Relaxed structures from a DFT study of Se on Si's site at the stacking fault (4,1) on (0001) in SiC (P63mc); 4H polytype

They can include metastable forms, forms that only their symmetry keeps from distorting, and reference structures, such as a clean host or a free molecule. Many lattices were held, and may come from another functional. Learned potentials proposed many of the starting structures, and made any amorphous part.

A periodic cell with the fault and a point defect at one site (108 C, 1 Se and 107 Si atoms), relaxed in r2SCAN:
216
Lattice="9.2277 -5.3276 0 0 10.6552 0 0 0 22.6585" pbc="T T T"
Si 4.613 -2.663 0.01
Si 7.661 -2.631 0.031
Si 3.119 0.008 0.031
Si 6.152 0 0.005
Si 7.676 2.622 0.031
Si 1.567 2.697 0.031
Si 4.615 2.664 0.01
Si 0 5.326 0.01
Si 3.076 5.327 0.005
Si 6.109 5.336 0.031
Si 1.552 7.949 0.031
C 4.611 -2.663 1.901
C 7.684 -2.663 1.908
C 3.079 0.003 1.908
C 6.152 0 1.899
C 1.543 2.665 1.908
C 4.616 2.665 1.901
C 7.691 2.658 1.908
C 0 5.324 1.901
C 3.076 5.327 1.899
C 6.148 5.331 1.908
C 1.536 7.986 1.908
C 0 0 1.969
Si 6.15 -3.551 2.533
Si 1.518 -0.877 2.521
Si 4.614 -0.888 2.531
Si 7.689 -0.888 2.531
Si 0 1.753 2.521
Si 3.078 1.777 2.533
Si 6.152 1.775 2.531
Si 1.538 4.439 2.531
Si 4.614 4.44 2.531
Si 7.709 4.451 2.521
Si 0 7.101 2.533
Si 3.076 7.103 2.531
C 6.151 -3.552 4.415
C 1.545 -0.893 4.419
C 4.615 -0.889 4.415
C 7.689 -0.886 4.415
C -0.001 1.785 4.419
C 3.075 1.776 4.415
C 6.15 1.775 4.415
C 1.537 4.442 4.415
C 4.612 4.439 4.415
C 7.681 4.435 4.419
C 0 7.103 4.416
C 3.077 7.102 4.415
Si 7.692 -4.442 5.042
Si 3.076 -1.776 5.047
Si 6.152 -1.776 5.045
Si 1.534 0.886 5.042
Si 4.613 0.887 5.045
Si 7.689 0.889 5.045
Si 0 3.552 5.047
Si 3.074 3.551 5.045
Si 6.151 3.551 5.047
Si 1.538 6.216 5.045
Si 4.614 6.214 5.045
Si -0.001 8.883 5.042
C 7.689 -4.44 6.936
C 3.078 -1.777 6.939
C 6.152 -1.776 6.937
C 1.537 0.888 6.936
C 4.613 0.887 6.937
C 7.688 0.889 6.937
C -0.001 3.555 6.939
C 3.074 3.552 6.937
C 6.149 3.55 6.939
C 1.538 6.216 6.937
C 4.614 6.215 6.937
C -0.001 8.879 6.936
Si 6.152 -3.552 7.559
Si 1.538 -0.888 7.558
Si 4.614 -0.889 7.56
Si 7.69 -0.887 7.56
Si -0.001 1.777 7.558
Si 3.074 1.775 7.559
Si 6.15 1.776 7.56
Si 1.537 4.441 7.56
Si 4.612 4.439 7.56
Si 7.689 4.439 7.558
Si -0.001 7.105 7.559
Si 3.076 7.103 7.56
C 6.152 -3.552 9.446
C 1.538 -0.888 9.445
C 4.614 -0.888 9.447
C 7.689 -0.888 9.446
C 0 1.776 9.445
C 3.075 1.776 9.446
C 6.151 1.775 9.446
C 1.538 4.44 9.446
C 4.613 4.44 9.446
C 7.689 4.439 9.445
C 0 7.103 9.446
C 3.076 7.103 9.447
Si 4.614 -2.664 10.07
Si 7.69 -2.664 10.07
Si 0 0 10.07
Si 3.075 0 10.07
Si 6.151 0 10.071
Si 1.537 2.664 10.07
Si 4.613 2.664 10.07
Si 7.689 2.664 10.07
Si 0 5.328 10.07
Si 3.076 5.327 10.071
Si 6.152 5.327 10.07
Si 1.538 7.992 10.07
C 4.614 -2.664 11.958
C 7.69 -2.664 11.958
C 0 0 11.958
C 3.076 0 11.958
C 6.152 0 11.957
C 1.538 2.663 11.958
C 4.614 2.663 11.958
C 7.69 2.664 11.958
C 0 5.327 11.957
C 3.076 5.327 11.957
C 6.152 5.327 11.958
C 1.538 7.991 11.958
Si 7.69 -4.44 12.582
Si 3.076 -1.776 12.581
Si 6.152 -1.776 12.58
Si 1.538 0.888 12.582
Si 4.614 0.887 12.581
Si 7.69 0.888 12.581
Si 0 3.552 12.581
Si 3.076 3.552 12.58
Si 6.152 3.551 12.581
Si 1.538 6.215 12.58
Si 4.614 6.215 12.581
Si 0 8.879 12.582
C 7.69 -4.44 14.47
C 3.077 -1.776 14.469
C 6.152 -1.776 14.467
C 1.539 0.888 14.47
C 4.614 0.887 14.467
C 7.69 0.887 14.467
C 0 3.552 14.469
C 3.076 3.552 14.467
C 6.152 3.551 14.469
C 1.539 6.215 14.467
C 4.614 6.215 14.467
C 0 8.879 14.47
Si 6.151 -3.551 15.095
Si 1.539 -0.889 15.098
Si 4.615 -0.888 15.096
Si 7.689 -0.888 15.096
Si 0 1.776 15.098
Si 3.078 1.777 15.096
Si 6.152 1.774 15.096
Si 1.539 4.44 15.096
Si 4.613 4.44 15.096
Si 7.69 4.439 15.098
Si 0 7.101 15.095
Si 3.076 7.102 15.096
C 6.149 -3.55 16.986
C 1.54 -0.889 16.992
C 4.617 -0.887 16.987
C 7.688 -0.887 16.987
C 0.001 1.777 16.992
C 3.08 1.777 16.986
C 6.152 1.773 16.987
C 1.541 4.441 16.987
C 4.612 4.44 16.987
C 7.689 4.438 16.992
C 0.001 7.099 16.986
C 3.077 7.101 16.987
Si 7.684 -4.437 17.613
Si 3.084 -1.78 17.612
Si 6.153 -1.776 17.619
Si 1.544 0.891 17.613
Si 4.615 0.887 17.619
Si 7.69 0.888 17.619
Si 6.145 3.547 17.611
Si 0.001 3.56 17.611
Si 3.076 3.552 17.619
Si 1.539 6.215 17.619
Si 4.614 6.215 17.619
Si 0.001 8.872 17.613
C 7.677 -4.432 19.505
C 3.089 -1.783 19.496
C 6.154 -1.775 19.515
C 1.552 0.895 19.505
C 4.614 0.886 19.515
C 7.689 0.888 19.515
C 6.14 3.544 19.496
C 0 3.566 19.496
C 3.075 3.552 19.515
C 1.54 6.216 19.515
C 4.614 6.213 19.515
C 0 8.863 19.505
Si 6.148 -3.55 20.137
Si 1.544 -0.892 20.099
Si 4.615 -0.889 20.136
Si 7.69 -0.887 20.135
Si 0 1.782 20.099
Si 3.08 1.778 20.138
Si 6.151 1.775 20.135
Si 1.538 4.441 20.136
Si 4.613 4.438 20.135
Si 7.684 4.436 20.099
Si 0 7.098 20.137
Si 3.078 7.103 20.135
C 6.155 -3.554 22.033
C 1.689 -0.976 21.998
C 4.626 -0.892 22.027
C 7.688 -0.875 22.027
C 3.073 1.774 22.033
C 6.142 1.767 22.027
C 0 1.95 21.998
C 4.602 4.435 22.027
C 7.539 4.352 21.998
C 1.541 4.452 22.027
C 0 7.107 22.033
C 3.086 7.095 22.027
Se 0 -0.001 22.115

A periodic cell with the fault and a point defect at one site (108 C, 1 Se and 107 Si atoms), relaxed in r2SCAN:
216
Lattice="9.2277 -5.3276 0 0 10.6552 0 0 0 22.6585" pbc="T T T"
Si 7.645 -2.641 0
Si 3.108 0.014 0.005
Si 9.226 0.001 0
Si 1.566 2.685 0.005
Si 1.535 7.941 0
Si 4.614 7.99 0
Se 0.474 0.273 0.175
C 7.689 -2.666 1.896
C 3.086 -0.008 1.901
C 6.154 -0.002 1.895
C 9.226 0.002 1.897
C 1.536 2.677 1.901
C 4.613 2.663 1.889
C 7.687 2.659 1.89
C 3.075 5.33 1.895
C 6.146 5.328 1.89
C 1.536 7.992 1.896
C 4.615 7.99 1.897
C 9.227 5.327 2.035
Si 4.624 -0.893 2.525
Si 7.69 -0.883 2.52
Si 3.077 1.776 2.517
Si 6.149 1.774 2.514
Si 9.22 1.777 2.519
Si 4.611 4.439 2.514
Si 7.65 4.417 2.521
Si 1.538 4.452 2.525
Si 3.08 7.101 2.52
Si 6.149 7.096 2.519
Si 1.579 -0.909 2.571
Si 0.002 1.822 2.571
C 9.226 -3.543 4.436
C 4.616 -0.891 4.413
C 7.69 -0.888 4.409
C 3.074 1.775 4.407
C 6.15 1.775 4.405
C 9.226 1.777 4.408
C 1.537 4.444 4.413
C 4.612 4.438 4.405
C 7.687 4.438 4.412
C 3.076 7.104 4.409
C 6.151 7.102 4.408
C 1.544 9.762 4.436
Si 6.153 -1.777 5.042
Si 4.614 0.887 5.039
Si 7.687 0.889 5.039
Si 6.147 3.549 5.042
Si 9.223 3.548 5.046
Si 3.075 3.553 5.039
Si 1.537 6.218 5.042
Si 4.613 6.213 5.039
Si 7.683 6.214 5.046
Si 3.085 -1.782 5.054
Si 1.542 0.891 5.051
Si -0.001 3.563 5.054
C 6.152 -1.777 6.934
C 9.227 -1.773 6.94
C 1.538 0.888 6.938
C 4.612 0.887 6.932
C 7.688 0.888 6.932
C 3.074 3.551 6.932
C 6.149 3.55 6.933
C 9.225 3.551 6.936
C 1.537 6.217 6.934
C 4.613 6.214 6.932
C 7.688 6.214 6.936
C 3.078 8.877 6.94
Si 9.226 -3.552 7.56
Si 4.615 -0.888 7.56
Si 7.688 -0.887 7.56
Si 3.076 1.776 7.559
Si 6.15 1.775 7.558
Si 9.226 1.775 7.559
Si 1.538 4.441 7.56
Si 4.612 4.439 7.558
Si 7.687 4.438 7.559
Si 3.076 7.101 7.561
Si 6.15 7.102 7.559
Si 1.537 9.765 7.56
C 9.226 -3.553 9.445
C 4.613 -0.889 9.445
C 7.688 -0.889 9.445
C 3.074 1.775 9.444
C 6.15 1.774 9.443
C 9.226 1.774 9.444
C 1.537 4.439 9.445
C 4.612 4.438 9.444
C 7.688 4.438 9.444
C 3.075 7.102 9.445
C 6.15 7.102 9.444
C 1.536 9.766 9.445
Si 7.687 -2.665 10.071
Si 3.074 -0.001 10.071
Si 6.15 -0.001 10.071
Si 9.226 -0.001 10.071
Si 1.536 2.663 10.071
Si 4.612 2.663 10.07
Si 7.688 2.662 10.07
Si 3.074 5.326 10.071
Si 6.15 5.326 10.07
Si 9.225 5.326 10.071
Si 1.536 7.99 10.071
Si 4.612 7.99 10.071
C 7.688 -2.666 11.956
C 3.073 -0.002 11.957
C 6.15 -0.002 11.957
C 9.226 -0.002 11.957
C 1.536 2.662 11.957
C 4.612 2.662 11.956
C 7.688 2.662 11.956
C 3.074 5.326 11.957
C 6.15 5.326 11.956
C 9.226 5.326 11.957
C 1.536 7.99 11.956
C 4.612 7.99 11.957
Si 6.15 -1.778 12.582
Si 9.225 -1.778 12.582
Si 1.536 0.886 12.583
Si 4.611 0.886 12.582
Si 7.688 0.886 12.582
Si 3.074 3.55 12.582
Si 6.149 3.55 12.581
Si 9.225 3.55 12.582
Si 1.536 6.214 12.582
Si 4.612 6.214 12.582
Si 7.687 6.214 12.582
Si 3.074 8.877 12.582
C 6.15 -1.778 14.467
C 9.225 -1.778 14.468
C 1.535 0.886 14.469
C 4.611 0.886 14.467
C 7.687 0.886 14.467
C 3.073 3.549 14.467
C 6.148 3.549 14.466
C 9.225 3.549 14.467
C 1.535 6.214 14.467
C 4.612 6.214 14.466
C 7.687 6.214 14.467
C 3.074 8.877 14.468
Si 9.224 -3.554 15.098
Si 4.612 -0.89 15.097
Si 7.687 -0.889 15.098
Si 3.074 1.774 15.099
Si 6.149 1.773 15.098
Si 9.225 1.773 15.098
Si 1.536 4.438 15.097
Si 4.611 4.438 15.098
Si 7.686 4.437 15.097
Si 3.074 7.1 15.098
Si 6.149 7.101 15.098
Si 1.535 9.765 15.098
C 9.223 -3.553 16.991
C 4.614 -0.89 16.987
C 7.686 -0.889 16.988
C 3.073 1.774 16.991
C 6.149 1.772 16.986
C 9.224 1.773 16.989
C 1.536 4.44 16.987
C 4.609 4.438 16.986
C 7.683 4.435 16.984
C 3.074 7.1 16.988
C 6.148 7.101 16.989
C 1.535 9.763 16.991
Si 6.151 -1.779 17.62
Si 9.226 -1.772 17.612
Si 1.535 0.886 17.615
Si 4.613 0.885 17.62
Si 7.686 0.887 17.621
Si 6.145 3.547 17.618
Si 9.218 3.548 17.617
Si 3.073 3.551 17.619
Si 1.535 6.215 17.62
Si 4.612 6.212 17.621
Si 7.682 6.208 17.617
Si 3.079 8.875 17.612
C 3.085 -1.782 19.502
C 6.152 -1.779 19.513
C 1.533 0.885 19.514
C 4.612 0.883 19.51
C 7.686 0.888 19.513
C 6.142 3.546 19.498
C 9.216 3.547 19.506
C 0 3.562 19.502
C 3.071 3.552 19.51
C 1.536 6.217 19.512
C 4.612 6.212 19.513
C 7.681 6.207 19.506
Si 9.208 -3.546 20.084
Si 4.618 -0.889 20.141
Si 7.687 -0.886 20.137
Si 3.08 1.778 20.134
Si 6.147 1.778 20.14
Si 9.224 1.777 20.14
Si 1.539 4.443 20.141
Si 4.614 4.434 20.14
Si 3.076 7.099 20.137
Si 6.151 7.099 20.14
Si 1.533 9.747 20.084
Si 7.678 4.432 20.166
C 9.2 -3.395 21.951
C 4.634 -0.893 22.029
C 7.689 -0.878 22.027
C 3.09 1.784 22.013
C 6.148 1.762 22.027
C 9.219 1.772 22.029
C 4.601 4.444 22.027
C 7.611 4.394 21.995
C 1.544 4.46 22.029
C 3.084 7.098 22.027
C 6.144 7.098 22.028
C 1.661 9.665 21.951
Si 4.624 2.67 22.646
Si 7.681 2.687 22.642
Si 6.168 5.308 22.642
Si 6.155 0.004 22.655
Si 3.081 5.328 22.655

A periodic cell with the fault and a point defect at one site (108 C, 1 Se and 107 Si atoms), relaxed in r2SCAN:
216
Lattice="9.2277 -5.3276 0 0 10.6552 0 0 0 22.6585" pbc="T T T"
Si 7.668 -2.621 0.001
Si 3.12 -0.01 0
Si 6.149 0 -0.002
Si 9.224 0.004 -0.002
Si 7.658 2.626 0.002
Si 1.551 2.706 0.001
Si 4.606 2.659 -0.002
Si 3.074 5.325 -0.002
Si 6.102 5.32 0.002
Si 1.566 7.952 0
Si 4.615 7.987 -0.002
C 7.686 -2.66 1.896
C 3.075 -0.005 1.895
C 6.148 -0.002 1.895
C 9.224 0 1.895
C 1.533 2.666 1.895
C 4.608 2.661 1.895
C 7.682 2.661 1.896
C 3.072 5.325 1.895
C 6.144 5.323 1.896
C 1.539 7.988 1.895
C 4.612 7.988 1.894
C 9.222 5.326 2.106
Si 4.614 -0.893 2.522
Si 7.686 -0.884 2.523
Si 3.071 1.773 2.519
Si 6.144 1.772 2.523
Si 9.224 1.775 2.52
Si 1.534 4.443 2.523
Si 4.605 4.435 2.523
Si 3.077 7.099 2.522
Si 6.149 7.101 2.52
Si 9.223 -3.525 2.553
Si 7.661 4.424 2.554
Si 1.558 9.751 2.552
C 9.224 -3.539 4.432
C 4.612 -0.892 4.41
C 7.687 -0.887 4.41
C 3.071 1.773 4.407
C 6.145 1.773 4.41
C 9.224 1.776 4.408
C 1.533 4.441 4.41
C 4.608 4.435 4.41
C 7.673 4.43 4.433
C 3.075 7.101 4.41
C 6.15 7.101 4.408
C 1.547 9.758 4.431
Si 6.15 -1.778 5.04
Si 1.536 0.887 5.046
Si 4.609 0.884 5.04
Si 7.685 0.888 5.04
Si 3.07 3.55 5.04
Si 9.224 3.548 5.046
Si 1.536 6.216 5.04
Si 4.611 6.212 5.041
Si 7.685 6.214 5.046
Si 9.224 -1.767 5.053
Si 6.139 3.544 5.053
Si 3.081 8.872 5.052
C 6.15 -1.778 6.933
C 9.224 -1.773 6.941
C 1.535 0.886 6.936
C 4.61 0.885 6.933
C 7.686 0.888 6.933
C 3.071 3.55 6.933
C 6.144 3.547 6.941
C 9.225 3.55 6.937
C 1.535 6.215 6.933
C 4.612 6.212 6.933
C 7.687 6.213 6.937
C 3.077 8.875 6.94
Si 9.225 -3.552 7.558
Si 4.613 -0.891 7.559
Si 7.686 -0.888 7.56
Si 3.073 1.774 7.558
Si 6.147 1.772 7.56
Si 9.224 1.774 7.558
Si 1.535 4.44 7.56
Si 4.608 4.437 7.56
Si 7.685 4.437 7.559
Si 3.074 7.1 7.559
Si 6.149 7.101 7.558
Si 1.536 9.765 7.558
C 9.226 -3.553 9.444
C 4.612 -0.89 9.445
C 7.687 -0.889 9.445
C 3.074 1.774 9.444
C 6.149 1.773 9.445
C 9.225 1.774 9.444
C 1.536 4.439 9.445
C 4.61 4.438 9.445
C 7.687 4.438 9.445
C 3.074 7.101 9.445
C 6.149 7.102 9.444
C 1.536 9.765 9.444
Si 7.687 -2.665 10.069
Si 3.074 -0.002 10.069
Si 6.149 -0.002 10.071
Si 9.225 -0.002 10.07
Si 1.536 2.662 10.069
Si 4.611 2.662 10.069
Si 7.687 2.662 10.069
Si 3.073 5.326 10.071
Si 6.149 5.326 10.069
Si 9.225 5.326 10.069
Si 1.536 7.989 10.069
Si 4.611 7.99 10.069
C 7.688 -2.666 11.956
C 3.074 -0.001 11.956
C 6.15 -0.002 11.957
C 9.226 -0.002 11.956
C 1.536 2.662 11.956
C 4.612 2.662 11.956
C 7.688 2.662 11.956
C 3.074 5.326 11.957
C 6.15 5.326 11.956
C 9.226 5.326 11.956
C 1.536 7.99 11.956
C 4.612 7.99 11.956
Si 6.15 -1.778 12.58
Si 9.226 -1.778 12.58
Si 1.536 0.886 12.581
Si 4.612 0.886 12.58
Si 7.688 0.886 12.58
Si 3.074 3.55 12.58
Si 6.15 3.55 12.58
Si 9.226 3.55 12.581
Si 1.536 6.214 12.58
Si 4.612 6.214 12.58
Si 7.688 6.214 12.581
Si 3.074 8.878 12.58
C 6.151 -1.778 14.465
C 9.226 -1.777 14.467
C 1.536 0.886 14.468
C 4.612 0.887 14.465
C 7.689 0.887 14.465
C 3.074 3.549 14.465
C 6.15 3.55 14.467
C 9.226 3.551 14.467
C 1.536 6.215 14.465
C 4.613 6.214 14.465
C 7.688 6.214 14.468
C 3.075 8.878 14.467
Si 9.226 -3.553 15.097
Si 4.614 -0.889 15.094
Si 7.687 -0.888 15.094
Si 3.074 1.774 15.096
Si 6.15 1.773 15.094
Si 9.226 1.775 15.096
Si 1.538 4.44 15.094
Si 4.611 4.439 15.094
Si 7.688 4.438 15.097
Si 3.075 7.1 15.094
Si 6.15 7.102 15.096
Si 1.536 9.766 15.097
C 9.226 -3.551 16.99
C 4.617 -0.889 16.983
C 7.686 -0.886 16.983
C 3.074 1.774 16.988
C 6.148 1.771 16.983
C 9.226 1.775 16.988
C 1.539 4.442 16.983
C 4.608 4.438 16.983
C 7.686 4.437 16.99
C 3.076 7.098 16.983
C 6.151 7.102 16.988
C 1.539 9.765 16.99
Si 6.153 -1.777 17.617
Si 9.226 -1.766 17.605
Si 1.537 0.887 17.618
Si 4.611 0.885 17.617
Si 7.687 0.889 17.617
Si 6.141 3.545 17.606
Si 9.226 3.55 17.618
Si 3.072 3.55 17.617
Si 1.538 6.216 17.617
Si 4.613 6.212 17.617
Si 7.688 6.215 17.617
Si 3.085 8.872 17.605
C 6.156 -1.778 19.51
C 9.226 -1.754 19.487
C 1.534 0.885 19.514
C 4.608 0.882 19.51
C 7.685 0.893 19.51
C 3.067 3.549 19.51
C 6.13 3.539 19.488
C 9.226 3.553 19.514
C 1.538 6.22 19.51
C 4.616 6.209 19.51
C 7.689 6.213 19.514
C 3.095 8.866 19.485
Si 9.225 -3.522 20.101
Si 4.62 -0.894 20.135
Si 7.688 -0.88 20.135
Si 3.073 1.774 20.14
Si 6.141 1.77 20.136
Si 9.226 1.775 20.14
Si 1.536 4.447 20.135
Si 4.604 4.433 20.136
Si 7.661 4.423 20.102
Si 3.082 7.097 20.135
Si 6.15 7.102 20.139
Si 1.565 9.749 20.102
C 9.222 -3.33 21.956
C 4.641 -0.897 22.023
C 7.678 -0.86 22.024
C 3.067 1.771 22.029
C 6.129 1.755 22.024
C 9.225 1.78 22.029
C 7.499 4.331 21.959
C 4.583 4.43 22.024
C 1.542 4.466 22.023
C 3.095 7.079 22.023
C 6.153 7.099 22.029
C 1.734 9.649 21.953
Se 9.224 5.327 22.642

A periodic cell with the fault and a point defect at one site (108 C, 1 Se and 107 Si atoms), relaxed in r2SCAN:
216
Lattice="9.2277 -5.3276 0 0 10.6552 0 0 0 22.6585" pbc="T T T"
Si 4.618 -2.663 0.001
Si 3.12 0.028 0.001
Si 6.156 -0.005 -0.002
Si 7.687 2.629 0.006
Si 4.614 2.664 0.001
Si 3.076 5.323 -0.002
Si 6.112 5.355 0
Si 1.545 7.956 0.006
Se 0.003 10.107 0.176
C 4.618 -2.664 1.898
C 7.689 -2.659 1.891
C 3.076 0.001 1.896
C 6.151 -0.001 1.896
C 1.543 2.669 1.891
C 4.613 2.664 1.898
C 7.679 2.659 1.902
C 0.002 5.329 1.89
C 3.081 5.327 1.896
C 6.155 5.329 1.896
C 1.553 7.986 1.902
C 0.002 0 2.036
Si 6.159 -3.546 2.52
Si 4.62 -0.89 2.521
Si 7.691 -0.885 2.515
Si 0.002 1.821 2.521
Si 3.073 1.782 2.52
Si 6.144 1.769 2.526
Si 1.54 4.443 2.515
Si 4.612 4.437 2.521
Si 0.002 7.102 2.518
Si 3.088 7.097 2.526
Si 7.653 4.414 2.572
Si 1.579 9.742 2.572
C 6.154 -3.551 4.409
C 1.548 -0.891 4.437
C 4.615 -0.888 4.41
C 7.692 -0.886 4.406
C 0.002 1.779 4.413
C 3.077 1.776 4.409
C 6.15 1.775 4.414
C 1.539 4.441 4.406
C 4.615 4.439 4.41
C 7.683 4.437 4.437
C 0.002 7.105 4.408
C 3.081 7.102 4.414
Si 7.69 -4.434 5.047
Si 6.155 -1.774 5.04
Si 1.541 0.894 5.047
Si 4.613 0.887 5.043
Si 7.69 0.888 5.04
Si 0.002 3.557 5.042
Si 3.075 3.553 5.04
Si 1.54 6.215 5.04
Si 4.618 6.215 5.043
Si 3.088 -1.781 5.054
Si 6.143 3.546 5.055
Si 0.002 8.874 5.052
C 7.691 -4.437 6.937
C 3.08 -1.776 6.941
C 6.154 -1.774 6.933
C 1.539 0.89 6.937
C 4.614 0.888 6.935
C 7.691 0.889 6.933
C 0.001 3.555 6.934
C 3.077 3.553 6.933
C 6.15 3.551 6.941
C 1.54 6.217 6.933
C 4.616 6.216 6.935
C 0.001 8.88 6.939
Si 6.153 -3.55 7.56
Si 1.54 -0.887 7.561
Si 4.617 -0.887 7.561
Si 7.691 -0.886 7.558
Si 0.001 1.779 7.56
Si 3.077 1.778 7.56
Si 6.152 1.775 7.561
Si 1.539 4.442 7.558
Si 4.613 4.441 7.561
Si 7.69 4.441 7.561
Si 0.001 7.103 7.56
Si 3.078 7.103 7.561
C 6.153 -3.55 9.445
C 1.539 -0.886 9.446
C 4.616 -0.886 9.446
C 7.691 -0.886 9.444
C 0.001 1.778 9.445
C 3.077 1.778 9.445
C 6.153 1.777 9.446
C 1.539 4.441 9.444
C 4.614 4.442 9.446
C 7.69 4.442 9.446
C 0.001 7.105 9.445
C 3.077 7.104 9.446
Si 4.615 -2.662 10.072
Si 7.691 -2.662 10.071
Si 0.001 0.002 10.072
Si 3.077 0.002 10.071
Si 6.153 0.002 10.072
Si 1.539 2.666 10.071
Si 4.615 2.666 10.072
Si 7.691 2.666 10.071
Si 0.001 5.329 10.071
Si 3.076 5.329 10.072
Si 6.152 5.33 10.071
Si 1.539 7.993 10.071
C 4.614 -2.662 11.957
C 7.691 -2.662 11.957
C 0.001 0.002 11.958
C 3.077 0.002 11.957
C 6.153 0.002 11.958
C 1.539 2.666 11.957
C 4.615 2.666 11.957
C 7.691 2.666 11.957
C 0.001 5.33 11.956
C 3.076 5.33 11.958
C 6.152 5.33 11.957
C 1.539 7.994 11.957
Si 7.69 -4.437 12.583
Si 3.077 -1.774 12.583
Si 6.153 -1.774 12.583
Si 1.539 0.89 12.583
Si 4.615 0.89 12.583
Si 7.691 0.89 12.583
Si 0.001 3.555 12.582
Si 3.077 3.554 12.582
Si 6.153 3.554 12.583
Si 1.538 6.218 12.582
Si 4.614 6.218 12.582
Si 0.001 8.882 12.583
C 7.69 -4.437 14.468
C 3.077 -1.773 14.469
C 6.153 -1.773 14.467
C 1.539 0.891 14.468
C 4.615 0.89 14.468
C 7.691 0.891 14.468
C 0.001 3.556 14.467
C 3.077 3.554 14.467
C 6.153 3.555 14.469
C 1.539 6.219 14.468
C 4.615 6.218 14.468
C 0.001 8.882 14.469
Si 6.152 -3.548 15.099
Si 1.539 -0.884 15.099
Si 4.616 -0.885 15.098
Si 7.69 -0.885 15.098
Si 0.001 1.78 15.097
Si 3.077 1.779 15.099
Si 6.152 1.778 15.098
Si 1.54 4.443 15.098
Si 4.614 4.443 15.098
Si 7.69 4.443 15.099
Si 0.001 7.106 15.099
Si 3.077 7.105 15.098
C 6.152 -3.547 16.989
C 1.541 -0.883 16.992
C 4.617 -0.884 16.989
C 7.689 -0.883 16.987
C 0.001 1.783 16.985
C 3.078 1.78 16.989
C 6.152 1.777 16.987
C 1.541 4.444 16.987
C 4.614 4.443 16.989
C 7.69 4.444 16.991
C 0.001 7.106 16.991
C 3.078 7.105 16.987
Si 7.693 -4.429 17.617
Si 3.082 -1.776 17.612
Si 6.155 -1.772 17.621
Si 1.537 0.899 17.617
Si 4.614 0.891 17.621
Si 7.689 0.891 17.62
Si 0.001 3.56 17.619
Si 3.076 3.556 17.621
Si 6.148 3.551 17.613
Si 1.541 6.218 17.62
Si 4.617 6.218 17.621
Si 0.001 8.883 17.615
C 7.694 -4.427 19.506
C 3.088 -1.781 19.503
C 6.155 -1.773 19.514
C 1.537 0.9 19.506
C 4.613 0.889 19.513
C 7.689 0.892 19.511
C 6.144 3.547 19.503
C 0.002 3.563 19.499
C 3.076 3.555 19.514
C 1.543 6.22 19.511
C 4.618 6.217 19.513
C 0.002 8.886 19.515
Si 6.156 -3.549 20.141
Si 1.555 -0.874 20.084
Si 4.619 -0.886 20.138
Si 7.696 -0.885 20.141
Si 3.075 1.779 20.141
Si 6.151 1.773 20.141
Si 1.535 4.443 20.141
Si 4.612 4.441 20.138
Si 7.676 4.454 20.084
Si 0.002 7.099 20.134
Si 3.081 7.1 20.141
Si 0.002 1.79 20.167
C 6.155 -3.542 22.029
C 1.69 -0.943 21.951
C 4.624 -0.892 22.028
C 7.682 -0.878 22.028
C 3.077 1.785 22.029
C 6.139 1.761 22.029
C 0.002 1.867 21.996
C 1.55 4.45 22.028
C 4.607 4.436 22.028
C 7.542 4.385 21.951
C 0.002 7.087 22.014
C 3.093 7.088 22.029
Si 7.717 -2.668 22.643
Si 1.515 2.66 22.643
Si 0.002 5.316 22.646
